Relaxed point defects in Mg5Al9InTe20 (I-4)

Each is one defect in a periodic cell, named by the atoms that it adds and removes. Nearby atoms may have rearranged, and its site needn't be the most stable one. Unless it was free, the lattice is the bulk crystal's, which may come from another functional.

Al in place of one Te atom (Al19In2Mg10Te39, charge +3), relaxed in r2SCAN+rVV10:
70
Lattice="0 0 11.9695 13.7602 0 0 0 13.7602 0" pbc="T T T"
Al 10.985 8.266 0.031
Al 8.096 3.273 0.458
Te 6.104 1.888 1.268
Te 10.498 3.593 1.284
Te 8.873 7.458 1.314
Te 13.089 9.203 1.312
Te 11.392 13.08 1.254
Te 0.67 4.665 1.436
Te 4.821 6.327 1.359
Te 3.293 10.231 1.37
Te 2.114 0.878 1.462
Te 7.448 11.729 1.454
Al 9.634 5.511 2.927
In 0.016 6.95 2.943
Al 4.149 8.319 2.941
Mg 5.453 4.139 2.972
Al 12.193 11.079 2.965
Mg 2.739 12.455 3.004
Al 6.851 0.09 3.05
Mg 10.959 1.477 3.06
Al 1.509 2.739 3.137
Mg 8.205 9.476 3.082
Te 7.742 4.642 4.44
Te 0.454 11.811 4.515
Te 8.778 0.801 4.645
Te 13.183 2.105 4.636
Te 11.536 6.378 4.562
Te 2.189 7.571 4.599
Te 5.991 9.052 4.594
Te 10.353 10.286 4.638
Te 4.974 13.003 4.635
Te 3.452 3.467 4.772
Al 12.406 4.261 5.923
Al 1.29 9.708 5.928
Al 9.5 12.405 5.94
Mg 6.847 6.79 5.965
Al 4.298 1.32 6.117
Te 10.207 3.45 7.179
Te 3.469 10.401 7.244
Te 2.093 0.583 7.342
Te 0.741 5.038 7.282
Te 12.975 8.839 7.294
Te 11.63 13.132 7.329
Te 9.068 7.72 7.361
Te 7.424 11.643 7.415
Te 4.695 5.917 7.455
Te 6.411 2.031 7.693
Al 11.56 1.666 8.423
Mg 1.451 2.846 8.883
Al 0.021 6.946 8.945
Mg 4.063 8.175 8.908
Al 8.148 9.565 8.876
Mg 12.568 11.04 8.914
Al 2.766 12.325 8.878
Mg 9.689 5.582 8.986
Al 5.431 4.072 9.095
In 7.334 13.602 9.53
Te 12.904 2.344 10.433
Te 10.204 10.367 10.45
Te 0.906 11.594 10.542
Te 7.468 4.903 10.576
Te 11.849 6.237 10.608
Te 1.91 7.652 10.619
Te 6.263 8.871 10.562
Te 4.696 13.094 10.593
Te 3.501 3.342 10.707
Al 9.188 12.607 11.577
Mg 0.024 0.101 11.797
Al 2.736 5.538 11.938
Al 5.338 10.927 11.891

Al in place of one Te atom (Al19In2Mg10Te39, charge +5), relaxed in r2SCAN+rVV10:
70
Lattice="0 0 11.9695 13.7602 0 0 0 13.7602 0" pbc="T T T"
Al 8.361 2.58 0.15
Al 5.201 11.672 0.448
Al 7.046 6.273 0.497
Te 6.118 1.899 1.278
Te 10.52 3.5 1.283
Te 3.205 10.33 1.315
Te 7.614 11.943 1.258
Te 2.2 0.879 1.431
Te 0.682 4.658 1.383
Te 13.05 9.147 1.372
Te 11.493 12.925 1.406
Te 4.659 6.315 1.462
Te 9.064 7.555 1.481
In 13.752 6.899 2.924
Al 6.893 0.076 3.028
Mg 11.066 1.326 3.047
Mg 5.452 3.938 3.023
Al 9.727 5.297 2.982
Al 4.118 8.567 3.02
Mg 8.145 9.87 3.03
Al 12.259 11.1 3.037
Al 1.466 2.714 3.079
Mg 2.651 12.543 3.13
Te 7.685 4.72 4.393
Te 8.796 0.855 4.626
Te 13.218 2.078 4.643
Te 11.565 6.293 4.594
Te 2.208 7.561 4.564
Te 6.022 9.189 4.569
Te 10.352 10.274 4.647
Te 0.462 11.774 4.637
Te 4.974 13.066 4.64
Te 3.329 3.58 4.717
Mg 6.898 6.923 5.859
Al 1.318 9.693 5.946
Al 9.622 12.482 5.885
Al 4.135 1.405 5.973
Al 12.42 4.168 5.996
Te 10.209 3.405 7.23
Te 3.509 10.457 7.23
Te 2.024 0.579 7.279
Te 0.764 5.031 7.317
Te 12.997 8.831 7.31
Te 7.494 11.567 7.297
Te 11.698 13.245 7.281
Te 6.292 2.256 7.35
Te 4.796 6.027 7.399
Te 9.117 7.615 7.357
Mg 3.493 8.063 8.542
Al 8.927 9.791 8.553
Al 11.07 1.503 8.835
Mg 1.291 2.75 8.867
Mg 12.506 11.109 8.878
Al 2.612 12.326 8.852
In 6.937 0.035 8.981
Al 5.284 4.094 8.971
Mg 9.843 5.53 8.952
Al 13.707 6.907 8.951
Te 4.591 13.231 10.448
Te 9.178 0.626 10.542
Te 12.897 2.246 10.478
Te 7.535 4.658 10.515
Te 0.849 11.568 10.545
Te 3.477 3.293 10.638
Te 10.245 10.518 10.614
Te 11.884 6.104 10.683
Te 1.839 7.695 10.665
Al 2.618 5.466 11.749
Al 11.105 8.317 11.751
Mg 13.724 0.043 11.953

Al in place of one Te atom (Al19In2Mg10Te39, charge -3), relaxed in r2SCAN+rVV10:
70
Lattice="0 0 11.9695 13.7602 0 0 0 13.7602 0" pbc="T T T"
Te 10.372 3.592 1.32
Te 4.814 6.304 1.343
Te 3.325 10.254 1.302
Te 7.533 11.866 1.349
Te 6.151 1.972 1.364
Te 0.65 4.629 1.357
Te 8.933 7.488 1.35
Te 13.084 9.154 1.359
Te 11.503 12.959 1.387
Te 2.164 0.829 1.455
Al 9.59 5.458 2.926
Al 4.142 8.329 2.888
Mg 8.199 9.676 2.935
Al 6.832 0.061 2.982
Mg 10.95 1.43 2.954
Mg 5.535 4.116 2.983
In 13.711 6.879 2.958
Al 12.295 11.086 3.033
Mg 2.78 12.417 3.014
Al 1.432 2.707 3.06
Te 7.712 4.729 4.544
Te 6.01 9.077 4.5
Te 8.799 0.71 4.604
Te 13.157 2.061 4.6
Te 11.521 6.231 4.629
Te 2.223 7.525 4.566
Te 10.375 10.238 4.613
Te 0.592 11.679 4.604
Te 3.348 3.518 4.662
Te 4.954 13.034 4.653
Al 4.169 1.389 6.015
Al 12.318 4.112 6.035
Mg 6.881 6.915 6.011
Al 1.388 9.613 6.003
Al 9.612 12.37 5.988
Te 2.044 0.56 7.322
Te 0.717 4.971 7.291
Te 13.024 8.807 7.322
Te 3.52 10.382 7.333
Te 11.719 13.238 7.254
Te 6.243 2.173 7.402
Te 10.233 3.334 7.364
Te 7.495 11.609 7.365
Te 4.689 6.045 7.458
Te 9.074 7.729 7.493
Mg 1.346 2.756 8.921
Mg 12.361 11.08 8.868
Al 2.722 12.33 8.934
Al 5.504 4.127 9.01
Mg 9.591 5.475 9.023
Al 13.74 6.866 8.955
Mg 4.135 8.222 9.024
Al 8.299 9.693 8.984
Al 10.776 1.278 9.108
In 7.437 0.144 9.372
Te 12.92 2.218 10.421
Te 0.784 11.577 10.473
Te 4.67 13.128 10.495
Te 3.526 3.346 10.597
Te 7.452 4.743 10.644
Te 11.835 6.153 10.617
Te 1.902 7.595 10.612
Te 6.321 8.97 10.604
Te 10.223 10.486 10.623
Al 9.478 0.239 11.053
Al 8.372 2.428 11.809
Mg 13.729 0.069 11.893
Al 2.745 5.47 11.917
Al 10.995 8.298 11.891
Al 5.444 11.079 11.918

Al in place of one Te atom (Al19In2Mg10Te39, charge +2, atomic moments summing to 0.5 μB), relaxed in r2SCAN+rVV10:
70
Lattice="0 0 11.9695 13.7602 0 0 0 13.7602 0" pbc="T T T"
Al 8.407 2.318 0.197
Te 8.854 7.432 1.239
Te 10.501 3.483 1.318
Te 4.86 6.329 1.33
Te 13.069 9.223 1.316
Te 6.096 1.85 1.353
Te 0.676 4.68 1.396
Te 3.308 10.251 1.359
Te 7.457 11.815 1.418
Te 11.468 13.104 1.385
Te 2.129 0.896 1.456
Al 9.597 5.445 2.837
Mg 5.557 4.139 2.939
In 0.005 6.956 2.911
Al 4.167 8.321 2.914
Mg 8.22 9.491 2.98
Al 12.211 11.077 3.006
Mg 2.723 12.461 2.998
Al 6.762 0.05 3.096
Al 1.515 2.774 3.11
Mg 10.999 1.483 3.156
Te 7.762 4.701 4.478
Te 11.513 6.349 4.489
Te 6.02 9.087 4.55
Te 0.474 11.795 4.545
Te 8.742 0.772 4.646
Te 2.192 7.571 4.572
Te 10.333 10.256 4.625
Te 13.245 2.129 4.678
Te 3.467 3.517 4.714
Te 4.899 12.966 4.694
Al 12.429 4.293 5.913
Al 1.294 9.691 5.944
Al 9.484 12.388 5.921
Mg 6.907 6.87 5.996
Al 4.202 1.345 6.056
Te 10.238 3.464 7.154
Te 2.035 0.598 7.346
Te 0.75 5.073 7.304
Te 12.963 8.843 7.298
Te 3.459 10.387 7.271
Te 11.632 13.112 7.284
Te 7.418 11.588 7.378
Te 6.321 2.053 7.548
Te 4.791 5.942 7.521
Te 9.096 7.724 7.493
Al 11.569 1.649 8.382
Mg 1.437 2.864 8.897
Mg 4.085 8.189 8.948
Al 2.705 12.325 8.873
Al 0.003 6.966 8.967
Al 8.217 9.635 8.969
Mg 12.455 11.023 8.952
Al 5.515 4.041 9.114
Mg 9.651 5.513 9.063
In 7.178 13.665 9.368
Te 12.869 2.337 10.42
Te 0.838 11.605 10.529
Te 7.652 4.36 10.648
Te 11.824 6.308 10.635
Te 1.914 7.662 10.63
Te 6.268 8.931 10.579
Te 10.13 10.626 10.578
Te 4.608 13.131 10.572
Te 3.519 3.352 10.687
Al 9.08 13.258 11.738
Mg 0.006 0.113 11.838
Al 2.764 5.541 11.928
Al 5.347 10.996 11.885
Al 10.935 8.391 11.955

Al in place of one Te atom (Al19In2Mg10Te39, charge +4, atomic moments summing to 0.4 μB), relaxed in r2SCAN+rVV10:
70
Lattice="0 0 11.9695 13.7602 0 0 0 13.7602 0" pbc="T T T"
Al 8.295 2.695 0.046
Al 5.234 11.651 0.449
Al 7.262 5.587 1.033
Te 6.108 1.938 1.277
Te 10.465 3.559 1.254
Te 3.243 10.301 1.298
Te 7.629 11.955 1.284
Te 2.195 0.881 1.417
Te 0.648 4.659 1.372
Te 4.68 6.317 1.433
Te 9.042 7.588 1.436
Te 13.083 9.159 1.372
Te 11.505 12.936 1.406
Al 9.723 5.416 2.94
In 0 6.904 2.929
Al 6.887 0.109 3.014
Mg 11.024 1.377 2.988
Mg 5.395 3.992 3.029
Al 4.14 8.481 2.975
Mg 8.159 9.818 3.011
Al 12.275 11.105 3.036
Al 1.434 2.714 3.058
Mg 2.662 12.516 3.083
Te 7.679 4.783 4.375
Te 6.005 9.2 4.547
Te 8.795 0.873 4.617
Te 13.183 2.066 4.611
Te 11.577 6.294 4.601
Te 2.213 7.568 4.563
Te 10.36 10.286 4.638
Te 0.488 11.777 4.632
Te 4.966 13.063 4.615
Te 3.29 3.548 4.718
Mg 6.85 6.955 5.884
Al 1.337 9.691 5.949
Al 9.634 12.495 5.866
Al 4.103 1.378 5.969
Al 12.414 4.157 5.982
Te 10.205 3.412 7.223
Te 3.523 10.462 7.247
Te 2.001 0.576 7.303
Te 6.251 2.251 7.324
Te 0.747 5.021 7.314
Te 9.102 7.628 7.342
Te 13.01 8.85 7.31
Te 7.512 11.572 7.284
Te 11.7 13.252 7.281
Te 4.725 6.013 7.359
Mg 3.593 8.09 8.617
Al 8.931 9.792 8.563
Al 11.05 1.506 8.833
Mg 1.292 2.769 8.891
Al 13.725 6.919 8.942
Mg 12.498 11.114 8.889
Al 2.621 12.33 8.869
In 6.947 0.049 8.959
Al 5.312 4.117 8.97
Mg 9.814 5.534 8.952
Te 7.504 4.733 10.437
Te 12.878 2.252 10.479
Te 4.615 13.219 10.456
Te 9.16 0.649 10.55
Te 3.482 3.315 10.624
Te 10.25 10.517 10.621
Te 0.848 11.569 10.55
Te 11.883 6.137 10.651
Te 1.855 7.674 10.662
Al 2.658 5.472 11.815
Al 11.093 8.314 11.802
Mg 13.724 0.051 11.941

Al in place of one Te atom (Al19In2Mg10Te39, charge -2, atomic moments summing to 0.3 μB), loosely relaxed in r2SCAN+rVV10:
70
Lattice="0 0 11.9695 13.7602 0 0 0 13.7602 0" pbc="T T T"
Al 8.329 2.499 0.049
Te 4.819 6.308 1.344
Te 8.92 7.482 1.342
Te 13.084 9.142 1.348
Te 3.328 10.269 1.304
Te 7.552 11.92 1.289
Te 6.097 1.969 1.416
Te 10.404 3.591 1.375
Te 0.639 4.659 1.382
Te 11.506 12.998 1.371
Te 2.183 0.855 1.475
Al 9.597 5.483 2.948
Al 4.149 8.338 2.878
Mg 8.184 9.703 2.879
Al 6.828 0.04 3.002
Mg 10.969 1.416 3.013
Mg 5.536 4.152 3.018
In 13.717 6.898 2.974
Al 12.257 11.091 2.993
Mg 2.777 12.427 3.019
Al 1.446 2.732 3.079
Te 6.023 9.079 4.48
Te 8.786 0.711 4.627
Te 13.18 2.071 4.621
Te 7.737 4.718 4.566
Te 11.531 6.261 4.638
Te 2.219 7.527 4.558
Te 10.351 10.234 4.583
Te 0.556 11.689 4.556
Te 3.36 3.529 4.694
Te 4.954 13.009 4.666
Al 4.163 1.372 6.01
Al 12.346 4.124 6.044
Mg 6.885 6.915 6.005
Al 1.352 9.624 5.971
Al 9.602 12.358 5.975
Te 11.756 13.179 7.218
Te 2.025 0.551 7.301
Te 0.738 4.991 7.295
Te 13.013 8.798 7.311
Te 3.494 10.373 7.297
Te 7.49 11.54 7.342
Te 6.235 2.14 7.432
Te 10.264 3.291 7.369
Te 4.719 6.026 7.484
Te 9.083 7.685 7.495
Mg 1.396 2.768 8.895
Mg 12.372 11.042 8.875
Al 2.69 12.312 8.899
Al 10.987 1.261 9.036
Al 5.508 4.108 9.049
Mg 9.607 5.435 9.033
Al 13.746 6.878 8.96
Mg 4.12 8.223 9.012
Al 8.3 9.639 8.987
In 7.249 0.018 9.298
Te 12.996 2.234 10.442
Te 0.784 11.567 10.477
Te 4.612 13.121 10.502
Te 3.523 3.353 10.624
Te 11.835 6.16 10.617
Te 1.9 7.614 10.619
Te 6.306 8.964 10.601
Te 10.222 10.458 10.604
Te 7.481 4.697 10.67
Al 9.372 0.495 10.853
Mg 0.007 0.061 11.914
Al 2.74 5.491 11.925
Al 10.985 8.287 11.897
Al 5.443 11.075 11.918

In in place of one Te atom (Al18In3Mg10Te39, charge +1), relaxed in r2SCAN+rVV10:
70
Lattice="0 0 11.9695 13.7602 0 0 0 13.7602 0" pbc="T T T"
Al 8.367 2.671 0.38
Te 4.854 6.314 1.319
Te 8.886 7.448 1.294
Te 13.08 9.158 1.316
Te 3.3 10.247 1.315
Te 6.049 1.968 1.41
Te 10.542 3.615 1.447
Te 0.678 4.646 1.401
Te 7.456 11.899 1.352
Te 11.53 13.039 1.394
Te 2.189 0.869 1.461
In 0.007 6.922 2.926
Al 4.156 8.32 2.871
Mg 8.211 9.597 2.912
Mg 5.517 4.199 3.033
Al 9.618 5.534 2.961
Al 12.25 11.061 2.988
Mg 2.731 12.42 3.007
Al 6.745 0.071 3.064
Mg 11.011 1.417 3.097
Al 1.507 2.734 3.106
Te 7.76 4.705 4.54
Te 6.02 9.071 4.484
Te 8.75 0.746 4.615
Te 11.562 6.369 4.593
Te 2.222 7.53 4.559
Te 10.35 10.231 4.586
Te 0.504 11.724 4.565
Te 13.227 2.098 4.661
Te 3.405 3.519 4.743
Te 4.9 12.986 4.69
Al 12.433 4.244 5.934
Al 9.473 12.344 5.884
Mg 6.878 6.886 5.998
Al 1.328 9.632 5.956
Al 4.169 1.349 6.057
Te 10.247 3.396 7.176
Te 2.01 0.561 7.343
Te 0.755 5.008 7.327
Te 12.997 8.796 7.307
Te 3.481 10.349 7.277
Te 7.414 11.451 7.274
Te 11.608 13.049 7.291
Te 6.289 2.05 7.502
Te 4.762 5.943 7.515
Te 9.095 7.667 7.466
Al 11.556 1.569 8.414
Mg 1.403 2.795 8.928
Al 2.694 12.286 8.871
Mg 9.668 5.484 9.042
Al 0.007 6.911 8.975
Mg 4.107 8.176 8.983
Al 8.279 9.589 8.965
Mg 12.417 10.945 8.97
Al 5.504 4.027 9.092
In 7.177 13.56 9.199
Te 12.85 2.243 10.463
Te 0.822 11.562 10.502
Te 4.607 13.109 10.504
Te 7.591 4.527 10.641
Te 11.852 6.191 10.632
Te 1.916 7.624 10.633
Te 6.294 8.933 10.584
Te 10.177 10.469 10.59
Te 3.514 3.324 10.673
In 8.859 0.105 11.561
Mg 0.037 0.03 11.904
Al 2.763 5.503 11.928
Al 10.963 8.301 11.914
Al 5.367 11.018 11.874

In in place of one Te atom (Al18In3Mg10Te39, charge +3), loosely relaxed in r2SCAN+rVV10:
70
Lattice="0 0 11.9695 13.7602 0 0 0 13.7602 0" pbc="T T T"
Al 11.003 8.242 0.026
Al 8.075 3.237 0.465
Te 6.079 1.878 1.297
Te 10.476 3.557 1.293
Te 8.889 7.437 1.313
Te 13.1 9.181 1.322
Te 11.486 13.074 1.333
Te 0.663 4.658 1.426
Te 4.831 6.324 1.359
Te 3.286 10.22 1.359
Te 2.16 0.872 1.468
Te 7.434 11.735 1.478
Al 9.634 5.491 2.928
In 0.022 6.936 2.949
Al 4.152 8.318 2.939
Mg 5.455 4.143 2.984
Al 12.222 11.058 2.986
Mg 2.735 12.433 3.012
Al 6.825 0.058 3.067
Mg 10.966 1.45 3.086
Al 1.499 2.736 3.119
Mg 8.217 9.477 3.056
Te 7.744 4.631 4.452
Te 0.475 11.785 4.543
Te 13.195 2.091 4.64
Te 11.543 6.348 4.563
Te 2.206 7.543 4.599
Te 6.005 9.049 4.583
Te 10.367 10.247 4.637
Te 8.764 0.779 4.653
Te 4.948 12.994 4.665
Te 3.42 3.494 4.758
Al 12.421 4.242 5.93
Al 1.314 9.678 5.935
Al 9.519 12.379 5.913
Mg 6.851 6.79 5.966
Al 4.222 1.333 6.07
Te 10.223 3.421 7.181
Te 0.749 5.023 7.298
Te 12.995 8.803 7.281
Te 3.485 10.394 7.256
Te 11.631 13.096 7.327
Te 2.064 0.583 7.361
Te 9.075 7.681 7.373
Te 7.446 11.565 7.38
Te 4.682 5.946 7.455
Te 6.352 2.109 7.587
Al 11.567 1.627 8.425
Mg 1.425 2.839 8.913
Mg 4.083 8.192 8.939
Al 8.21 9.53 8.918
Mg 12.567 10.99 8.908
Al 2.735 12.308 8.874
Mg 9.71 5.547 8.997
Al 0.027 6.929 8.957
Al 5.403 4.106 9.099
In 7.09 13.648 9.281
Te 12.883 2.306 10.453
Te 10.256 10.326 10.451
Te 0.893 11.579 10.544
Te 7.473 4.864 10.57
Te 11.866 6.197 10.622
Te 1.917 7.647 10.627
Te 6.285 8.88 10.581
Te 4.649 13.09 10.612
Te 3.498 3.338 10.712
In 9.153 12.883 11.399
Mg 0.048 0.083 11.838
Al 2.74 5.536 11.948
Al 5.363 10.927 11.929

In in place of one Te atom (Al18In3Mg10Te39, charge -3), relaxed in r2SCAN+rVV10:
70
Lattice="0 0 11.9695 13.7602 0 0 0 13.7602 0" pbc="T T T"
Te 0.635 4.615 1.345
Te 13.093 9.14 1.336
Te 3.328 10.24 1.314
Te 6.097 1.969 1.411
Te 10.359 3.578 1.36
Te 4.813 6.298 1.355
Te 8.939 7.469 1.352
Te 7.515 11.872 1.362
Te 2.165 0.819 1.459
Te 11.553 12.943 1.466
Al 4.156 8.323 2.91
Mg 8.211 9.664 2.918
Al 6.814 0.05 3.011
Mg 10.943 1.417 2.999
Al 1.42 2.708 3.043
Mg 5.514 4.13 3.018
Al 9.597 5.461 2.959
In 13.737 6.879 2.985
Al 12.321 11.028 3.043
Mg 2.782 12.406 3.011
Te 6.034 9.082 4.502
Te 8.783 0.693 4.63
Te 13.159 2.071 4.603
Te 7.706 4.726 4.561
Te 2.274 7.503 4.606
Te 10.383 10.196 4.606
Te 0.613 11.642 4.599
Te 3.315 3.528 4.667
Te 11.522 6.232 4.657
Te 4.929 13.034 4.675
Al 4.122 1.398 6.009
Al 12.332 4.125 6.037
Mg 6.892 6.92 6.022
Al 1.415 9.591 6.014
Al 9.611 12.33 5.965
Te 11.763 13.177 7.179
Te 2.015 0.556 7.333
Te 10.247 3.317 7.348
Te 0.729 4.965 7.309
Te 13.047 8.795 7.334
Te 7.495 11.55 7.325
Te 6.203 2.201 7.368
Te 3.527 10.392 7.351
Te 4.692 6.063 7.468
Te 9.082 7.704 7.525
Mg 1.358 2.757 8.939
Mg 12.341 11.057 8.873
Al 2.688 12.324 8.943
Al 10.893 1.25 8.988
Al 5.494 4.14 9.014
Mg 9.611 5.444 9.038
Al 13.746 6.855 8.972
Mg 4.134 8.232 9.043
Al 8.299 9.68 8.996
In 7.305 0.118 9.276
Te 12.932 2.193 10.429
Te 0.759 11.551 10.479
Te 4.617 13.127 10.517
Te 3.534 3.348 10.604
Te 7.446 4.753 10.647
Te 11.847 6.125 10.629
Te 1.908 7.585 10.625
Te 6.32 8.972 10.62
Te 10.216 10.484 10.642
In 9.481 0.24 11.015
Mg 13.732 0.038 11.911
Al 8.305 2.483 11.905
Al 2.74 5.46 11.936
Al 11.003 8.279 11.892
Al 5.432 11.079 11.925

In in place of one Te atom (Al18In3Mg10Te39, charge +2, atomic moments summing to 0.5 μB), relaxed in r2SCAN+rVV10:
70
Lattice="0 0 11.9695 13.7602 0 0 0 13.7602 0" pbc="T T T"
Al 8.31 2.647 0.285
Te 4.856 6.316 1.333
Te 8.879 7.424 1.27
Te 13.087 9.187 1.32
Te 3.297 10.233 1.342
Te 6.074 1.872 1.364
Te 10.507 3.524 1.363
Te 0.668 4.658 1.399
Te 7.448 11.811 1.416
Te 11.549 13.077 1.42
Te 2.178 0.877 1.463
Al 9.611 5.477 2.901
In 0.012 6.936 2.923
Al 4.162 8.316 2.907
Mg 5.533 4.157 2.979
Mg 8.223 9.516 2.965
Al 12.242 11.056 3.01
Mg 2.722 12.426 3.007
Al 6.767 0.025 3.085
Mg 11.006 1.438 3.145
Al 1.506 2.75 3.102
Te 7.76 4.683 4.503
Te 11.539 6.343 4.54
Te 6.025 9.07 4.531
Te 8.743 0.751 4.64
Te 2.209 7.54 4.574
Te 10.352 10.226 4.616
Te 0.492 11.755 4.572
Te 13.239 2.104 4.672
Te 3.43 3.522 4.72
Te 4.898 12.973 4.695
Al 12.435 4.257 5.928
Al 9.498 12.357 5.898
Al 4.164 1.346 6.036
Mg 6.891 6.86 5.996
Al 1.318 9.653 5.955
Te 10.243 3.416 7.171
Te 0.757 5.027 7.315
Te 12.984 8.804 7.298
Te 3.481 10.371 7.271
Te 7.43 11.506 7.329
Te 11.623 13.07 7.3
Te 2.024 0.579 7.354
Te 6.291 2.098 7.491
Te 4.744 5.959 7.496
Te 9.098 7.695 7.463
Al 11.567 1.6 8.406
Mg 1.412 2.826 8.922
Al 2.693 12.295 8.868
Mg 9.689 5.509 9.032
Al 0.014 6.929 8.969
Mg 4.092 8.191 8.97
Al 8.257 9.59 8.981
Mg 12.452 10.964 8.958
Al 5.459 4.063 9.088
In 7.044 13.636 9.184
Te 12.858 2.283 10.453
Te 0.84 11.568 10.522
Te 7.585 4.527 10.607
Te 11.847 6.248 10.636
Te 1.915 7.639 10.635
Te 6.286 8.912 10.587
Te 10.172 10.528 10.574
Te 4.596 13.106 10.565
Te 3.512 3.334 10.689
In 9.017 13.549 11.578
Mg 0.046 0.067 11.868
Al 2.759 5.523 11.938
Al 10.96 8.34 11.946
Al 5.365 10.978 11.903

In in place of one Mg atom (Al36In5Mg19Te80, charge +1), relaxed in r2SCAN+rVV10:
140
Lattice="0 13.7602 -11.9695 13.7602 0 -11.9695 -13.7602 0 -11.9695" pbc="T T T"
Te 0.569 11.706 -31.264
Al 1.385 9.61 -29.887
Al -4.138 12.388 -29.947
Te -0.743 8.79 -28.596
Te 3.548 10.378 -28.603
Te -2.06 13.195 -28.574
Te -6.236 11.525 -28.533
Mg -1.336 11.003 -26.976
Al 2.718 12.302 -27.016
Al 0.001 6.892 -26.932
Mg 4.125 8.222 -26.886
In 6.862 13.755 -26.938
Al -5.419 9.602 -26.846
Te 0.851 11.561 -25.406
Te -1.909 6.149 -25.283
Te 1.908 7.626 -25.275
Te 6.312 8.936 -25.28
Te -3.49 10.421 -25.263
Te -9.102 13.127 -25.326
Te 4.638 13.123 -25.33
Al 2.744 5.516 -23.965
Al -2.738 8.262 -23.96
Al -8.244 11.017 -23.914
Al 5.499 11.023 -23.917
Mg 0.001 13.759 -23.939
Te -3.343 3.503 -22.628
Te 0.633 4.657 -22.553
Te 4.824 6.318 -22.588
Te -4.826 7.449 -22.598
Te 8.934 7.442 -22.588
Te -10.416 10.257 -22.629
Te 3.339 10.269 -22.616
Te 7.613 11.85 -22.594
Te -6.135 11.853 -22.603
Te -0.638 9.124 -22.547
Te -2.199 12.911 -22.474
Te 2.218 0.848 -22.449
Te 11.544 12.913 -22.45
Mg 5.557 4.133 -20.993
Al -4.161 5.438 -21.036
Al -9.598 8.323 -21.036
Al 4.16 8.341 -21.033
Mg -5.539 9.636 -20.992
Mg 8.204 9.628 -20.992
Mg -2.773 1.397 -20.877
In -0.006 6.899 -20.94
Al -1.459 11.045 -20.862
Mg -10.984 12.363 -20.879
Mg 2.758 12.424 -20.903
Al 1.423 2.765 -20.847
Al 12.34 10.996 -20.848
Te -6.025 4.685 -19.429
Te 7.74 4.681 -19.414
Te -7.733 9.074 -19.428
Te 6.022 9.079 -19.412
Te -4.973 0.736 -19.298
Te -0.567 2.055 -19.294
Te 3.389 3.53 -19.297
Te -2.236 6.239 -19.347
Te -11.523 7.52 -19.348
Te 2.235 7.526 -19.347
Te -3.382 10.214 -19.275
Te 10.373 10.232 -19.299
Te 0.565 11.702 -19.305
Te -8.786 13.026 -19.298
Te 4.971 13.016 -19.283
Al 4.139 1.373 -17.976
Mg -6.88 6.879 -17.955
Mg 6.881 6.88 -17.954
Al -4.15 12.376 -17.992
Al -1.383 4.15 -17.916
Al 1.373 9.623 -17.932
Te 2.059 0.565 -16.605
Te -7.52 2.237 -16.562
Te 6.236 2.236 -16.562
Te -3.547 3.383 -16.635
Te 10.231 3.388 -16.611
Te -13.024 4.975 -16.611
Te 0.745 4.97 -16.626
Te -0.735 8.786 -16.61
Te 3.529 10.373 -16.61
Te -6.24 11.524 -16.561
Te -2.055 13.192 -16.614
Te -9.075 6.026 -16.481
Te 4.682 6.022 -16.496
Te -4.686 7.735 -16.48
Te 9.081 7.739 -16.496
Al 10.997 1.422 -15.062
Al 2.764 12.34 -15.062
In -6.862 0.006 -14.97
Al -2.717 1.459 -15.047
Mg -12.362 2.776 -15.031
Mg 1.337 2.757 -15.006
Al 0.001 6.868 -14.962
Mg -1.397 10.986 -15.03
Al -8.321 4.162 -14.873
Al 5.42 4.16 -14.875
Mg -4.124 5.54 -14.917
Mg 9.629 5.557 -14.915
Mg 4.134 8.204 -14.915
Al -5.438 9.599 -14.872
Te 12.913 2.218 -13.46
Te 0.848 11.544 -13.459
Te -4.637 0.639 -13.362
Te 9.103 0.633 -13.358
Te -0.849 2.196 -13.436
Te -10.256 3.345 -13.281
Te 3.491 3.339 -13.293
Te -6.311 4.826 -13.311
Te 7.443 4.825 -13.321
Te -1.908 6.137 -13.306
Te 1.911 7.614 -13.314
Te 6.32 8.936 -13.32
Te -3.503 10.417 -13.28
Al 2.739 5.499 -11.992
Al -2.744 8.245 -11.993
Al -5.498 2.739 -11.948
Al 8.246 2.744 -11.945
Te -7.612 1.911 -10.626
Te 6.136 1.908 -10.634
Te -3.339 3.491 -10.646
Te 0.639 4.637 -10.579
Te 4.825 6.312 -10.629
Te -0.632 9.103 -10.583
Te 2.199 0.85 -10.504
Al -4.158 5.42 -9.064
Al -6.868 0.001 -8.977
Al 6.869 0 -8.977
Mg 5.54 4.124 -9.023
In 0.006 6.862 -8.971
Mg -2.757 1.337 -8.933
Al 1.459 2.717 -8.893
Te -2.236 6.237 -7.377
Te -4.97 0.745 -7.313
Te -0.564 2.061 -7.335
Te 3.383 3.547 -7.306
Al 4.15 1.384 -6.022
Al -1.373 4.14 -5.962
Te 2.054 0.569 -4.646
In 0.001 0.001 0
